Relaxed surfaces of Hf3PdO8 (P2)

Miller indices refer to the conventional cell with roughly a = 4.8 Å, b = 5.7 Å, c = 5.2 Å, beta = 90.3°. A slab's termination, or an adsorbate's site, needn't be the most stable one. Unless it was free, the lattice is the bulk crystal's, which may come from another functional.

A (001) slab (6 Hf, 16 O and 2 Pd atoms), relaxed in r2SCAN with the first 8 atoms held:
24
Lattice="4.8248 0 0 0 5.6489 0 0 0 24.6865" pbc="T T F"
Pd 2.412 2.282 11.056
Hf 0 5.172 11.056
O 1.182 3.632 11.932
O 1.323 0.865 11.974
O 3.522 2.053 12.712
O 3.838 4.857 12.811
Hf 2.486 0.438 13.663
Hf 0.073 3.193 13.663
O 3.681 1.818 7.574
O 3.388 4.654 7.613
Hf 2.517 0.513 8.485
Hf 4.536 3.311 8.494
O 0.886 4.987 9.212
O 1.343 2.168 9.302
O 3.469 0.816 10.224
O 3.637 3.61 10.243
O 1.098 4.885 14.499
O 1.478 2.061 14.562
O 3.528 0.741 15.408
O 3.858 3.553 15.429
Pd 2.43 2.308 16.217
Hf 0.27 5.129 16.268
O 1.209 1.025 17.019
O 1.516 3.784 17.051

A (001) slab with H added as an adsorbate (1 H, 12 Hf, 32 O and 4 Pd atoms, net moment 1 μB), relaxed in r2SCAN with the first 32 atoms held:
49
Lattice="4.8248 5.6489 0 -4.8248 5.6489 0 0 0 24.6865" pbc="T T F"
O -1.144 1.818 6.324
O -1.144 7.467 6.324
O -1.437 4.654 6.363
O 3.388 4.654 6.363
Hf -0.289 3.311 7.244
Hf -2.308 6.162 7.235
Hf 2.517 6.162 7.235
Hf -0.289 8.96 7.244
O -3.939 4.987 7.962
O 0.886 4.987 7.962
O 1.343 2.168 8.052
O 1.343 7.817 8.052
O -1.188 3.61 8.993
O -1.356 6.465 8.974
O 3.469 6.465 8.974
O -1.188 9.259 8.993
Hf 0 5.172 9.806
Pd -2.412 7.931 9.806
Pd 2.412 7.931 9.806
Hf 0 10.821 9.806
O 1.182 3.632 10.682
O -3.502 6.514 10.724
O 1.323 6.514 10.724
O 1.182 9.281 10.682
O -1.303 2.053 11.462
O -1.303 7.702 11.462
O -0.987 4.857 11.561
O 3.838 4.857 11.561
Hf 0.073 3.193 12.413
Hf -2.339 6.087 12.413
Hf 2.486 6.087 12.413
Hf 0.073 8.842 12.413
O 1.391 1.989 13.245
O -3.681 4.843 13.249
O 1.124 4.863 13.301
O 1.458 7.681 13.321
O -0.979 3.566 14.205
O -1.272 6.402 14.187
O 3.535 6.377 14.163
O -0.934 9.209 14.218
Hf 0.2 5.192 14.981
Pd -2.322 7.925 15.044
Pd 2.435 7.949 14.966
Hf 0.312 10.793 15
O 1.254 6.618 15.772
O 1.541 9.431 15.814
O -3.617 6.675 15.863
O 1.297 3.661 16.028
H 0.799 2.932 16.438

A (001) slab with H added as an adsorbate (1 H, 12 Hf, 32 O and 4 Pd atoms, net moment 1 μB), relaxed in r2SCAN with the first 32 atoms held:
49
Lattice="4.8248 5.6489 0 -4.8248 5.6489 0 0 0 24.6865" pbc="T T F"
O -1.144 1.818 6.324
O -1.144 7.467 6.324
O -1.437 4.654 6.363
O 3.388 4.654 6.363
Hf -0.289 3.311 7.244
Hf -2.308 6.162 7.235
Hf 2.517 6.162 7.235
Hf -0.289 8.96 7.244
O -3.939 4.987 7.962
O 0.886 4.987 7.962
O 1.343 2.168 8.052
O 1.343 7.817 8.052
O -1.188 3.61 8.993
O -1.356 6.465 8.974
O 3.469 6.465 8.974
O -1.188 9.259 8.993
Hf 0 5.172 9.806
Pd -2.412 7.931 9.806
Pd 2.412 7.931 9.806
Hf 0 10.821 9.806
O 1.182 3.632 10.682
O -3.502 6.514 10.724
O 1.323 6.514 10.724
O 1.182 9.281 10.682
O -1.303 2.053 11.462
O -1.303 7.702 11.462
O -0.987 4.857 11.561
O 3.838 4.857 11.561
Hf 0.073 3.193 12.413
Hf -2.339 6.087 12.413
Hf 2.486 6.087 12.413
Hf 0.073 8.842 12.413
O -3.712 4.843 13.247
O 1.353 1.956 13.27
O 1.131 4.868 13.269
O 1.462 7.7 13.321
O -0.983 3.577 14.186
O -1.308 6.388 14.193
O 3.51 6.396 14.199
O -0.944 9.226 14.229
Hf 0.282 5.122 15.026
Pd -2.342 7.967 15.046
Pd 2.417 7.975 14.97
Hf 0.239 10.736 14.961
O 1.228 6.678 15.793
O 1.512 9.48 15.802
O 1.419 3.743 15.889
O -3.738 6.737 16
H 0.624 1.845 16.393

A (001) slab with H added as an adsorbate (1 H, 12 Hf, 32 O and 4 Pd atoms, net moment 1 μB), relaxed in r2SCAN with the first 32 atoms held:
49
Lattice="4.8248 5.6489 0 -4.8248 5.6489 0 0 0 24.6865" pbc="T T F"
O 1.516 3.784 6.385
O -3.615 6.674 6.418
O 1.209 6.674 6.418
O 1.516 9.433 6.385
Hf 0.27 5.129 7.168
Pd -2.395 7.957 7.219
Pd 2.43 7.957 7.219
Hf 0.27 10.778 7.168
O -0.966 3.553 8.008
O -1.297 6.39 8.028
O 3.528 6.39 8.028
O -0.966 9.201 8.008
O 1.478 2.061 8.874
O -3.727 4.885 8.938
O 1.098 4.885 8.938
O 1.478 7.71 8.874
Hf 0.073 3.193 9.774
Hf -2.339 6.087 9.774
Hf 2.486 6.087 9.774
Hf 0.073 8.842 9.774
O -0.987 4.857 10.625
O 3.838 4.857 10.625
O -1.303 2.053 10.724
O -1.303 7.702 10.724
O 1.182 3.632 11.504
O -3.502 6.514 11.462
O 1.323 6.514 11.462
O 1.182 9.281 11.504
Hf 0 5.172 12.38
Pd -2.412 7.931 12.38
Pd 2.412 7.931 12.38
Hf 0 10.821 12.38
O -1.159 3.624 13.246
O 3.409 6.421 13.267
O -1.361 6.466 13.257
O -1.176 9.209 13.264
O 1.306 2.164 14.041
O -4.056 4.921 14.305
O 0.915 5.14 14.264
Hf -0.157 3.397 14.942
Hf -2.434 6.09 14.925
Hf 2.57 6.274 15.086
Hf -0.56 8.98 15.16
O 1.317 7.997 15.537
O -0.836 1.792 15.821
O -1.548 4.569 15.803
H 1.984 8.685 15.767
O 3.218 4.713 16.038
O -1.546 7.504 15.952
